Relaxed structures: I4/mcm SrS2(112) on Pnnm FeSe2(010)

1 cell of SrS2(112) on 3 of FeSe2(010), with [11-1] along [101]; the film is strained by +4.8% and −1.9% in the plane and −1.0% along its normal. The learned potential PET-MAD placed the film on the substrate, for up to three pairs of terminations. DFT then relaxed up to 6 Å on each side of the interface, with the rest of the substrate held and the rest of the film rigid, and the same atoms of each slab alone.

The interface (24 Fe, 28 S, 48 Se and 14 Sr atoms), relaxed in r2SCAN+rVV10:
114
Lattice="3.5716 4.7704 0 -7.1433 4.7704 0 0 0 56" pbc="T T F"
Se -3.573 3.744 7.012
Se -0.001 3.744 7.012
Se -3.573 8.515 7.012
Fe -1.788 2.478 7.913
Fe 1.784 2.478 7.913
Fe -1.788 7.248 7.913
Se -0.001 1.02 8.489
Se -3.573 5.79 8.489
Se -0.001 5.79 8.489
Se -1.788 3.416 9.921
Se 1.784 3.416 9.921
Se -1.788 8.186 9.921
Fe -3.573 4.764 10.674
Fe -0.001 4.764 10.674
Fe -3.573 9.534 10.674
Se -1.788 1.367 11.422
Se -5.36 6.138 11.422
Se -1.788 6.137 11.422
Se -3.572 3.752 12.791
Se 0 3.752 12.791
Se -3.572 8.523 12.791
Fe -1.786 2.385 13.541
Fe 1.786 2.385 13.541
Fe -1.786 7.156 13.541
Se 0 1.018 14.291
Se -3.572 5.788 14.291
Se 0 5.788 14.291
Se -1.786 3.403 15.663
Se 1.786 3.403 15.663
Se -1.786 8.174 15.663
Fe 0 0 16.413
Fe -3.572 4.77 16.413
Fe 0 4.77 16.413
Se -1.786 1.367 17.164
Se -5.358 6.137 17.164
Se -1.786 6.137 17.164
Se -3.572 3.752 18.536
Se 0 3.752 18.536
Se -3.572 8.523 18.536
Fe -1.786 2.385 19.286
Fe 1.786 2.385 19.286
Fe -1.786 7.156 19.286
Se 0 1.018 20.036
Se -3.572 5.788 20.036
Se 0 5.788 20.036
Se -1.786 3.403 21.408
Se 1.786 3.403 21.408
Se -1.786 8.174 21.408
Fe 0 0 22.158
Fe -3.572 4.77 22.158
Fe 0 4.77 22.158
Se -1.786 1.367 22.909
Se -5.358 6.137 22.909
Se -1.786 6.137 22.909
Se -0.002 3.749 24.276
Se -3.566 3.757 24.297
Se -3.56 8.513 24.264
Fe -5.345 7.146 24.998
Fe -1.776 7.151 25.044
Fe -1.792 2.382 25.062
Se 0.013 1.034 25.747
Se -3.559 5.787 25.801
Se 0.001 5.791 25.784
Se 1.801 3.399 27.101
Se -1.813 3.426 27.231
Se -1.759 8.193 27.196
Fe 0.031 0.053 27.759
Fe -0.021 4.774 27.802
Fe -3.567 4.824 27.966
Se -5.36 6.247 28.619
Se 1.827 5.924 28.717
Se -1.767 6.148 28.704
S -3.978 4.13 30.202
Sr -3.536 8.36 31.15
S -0.71 3.251 31.244
Sr 0.199 6.195 31.317
S 0.813 1.862 31.578
S -3.131 5.357 31.732
S 1.717 4.443 33.405
Sr -1.378 3.898 34.047
S -2.361 7.991 33.976
Sr -5.003 6.234 34.102
S -0.569 6.87 34.088
S -0.941 0.976 34.798
S -3.445 4.653 36.22
S 1.474 2.326 36.891
S -0.269 3.527 36.902
Sr 0.605 6.494 36.894
Sr -2.971 8.894 36.901
S -2.491 5.964 37.57
S 2.13 4.944 39.05
S -3.666 2.617 39.72
S -5.408 3.818 39.732
Sr -0.967 4.414 39.73
Sr -4.535 6.785 39.724
S -0.488 1.485 40.4
S -3.01 5.235 41.88
S 1.909 2.907 42.55
Sr -2.531 2.305 42.554
S 0.167 4.109 42.562
Sr -6.107 4.705 42.56
S -2.056 6.546 43.23
S -1.011 0.71 44.695
S -3.203 3.207 45.369
S -4.959 4.371 45.378
Sr -0.508 4.967 45.405
Sr -4.082 7.335 45.399
S -0.072 2.012 46.076
S -2.476 5.817 47.602
Sr -2.187 2.753 48.118
Sr -5.658 5.174 48.126
S 2.409 3.423 48.223
S 0.614 4.549 48.221
S -1.486 7.169 48.89

The strained slab of I4/mcm SrS2(112) alone (28 S and 14 Sr atoms), relaxed in r2SCAN+rVV10:
42
Lattice="3.5716 4.7704 0 -7.1433 4.7704 0 0 0 32" pbc="T T F"
S -3.885 3.922 6.859
S 1.169 1.784 7.523
S -0.644 2.896 7.504
Sr 0.293 5.917 7.606
Sr -3.184 8.364 7.613
S -2.882 5.302 8.124
S 1.855 4.317 9.647
Sr -1.29 3.763 10.315
Sr -4.857 6.132 10.315
S -0.409 6.728 10.36
S -2.168 7.896 10.367
S -0.786 0.85 11.031
S -3.313 4.552 12.496
S 1.606 2.225 13.166
S -0.137 3.426 13.178
Sr 0.737 6.393 13.17
Sr -2.839 8.793 13.177
S -2.359 5.864 13.846
S 2.262 4.843 15.326
S -3.534 2.516 15.996
S -5.276 3.717 16.008
Sr -0.836 4.314 16.006
Sr -4.403 6.684 16
S -0.356 1.384 16.676
S -2.878 5.134 18.155
Sr -2.399 2.204 18.829
S 2.041 2.807 18.826
S 0.299 4.008 18.837
Sr -5.975 4.604 18.836
S -1.924 6.445 19.506
S -0.88 0.609 20.971
S -3.071 3.107 21.645
S -4.827 4.271 21.654
Sr -0.376 4.866 21.681
Sr -3.95 7.235 21.675
S 0.06 1.911 22.352
S -2.344 5.716 23.878
Sr -2.055 2.652 24.394
Sr -5.526 5.074 24.401
S 0.746 4.448 24.497
S -4.603 8.092 24.498
S -1.354 7.068 25.166
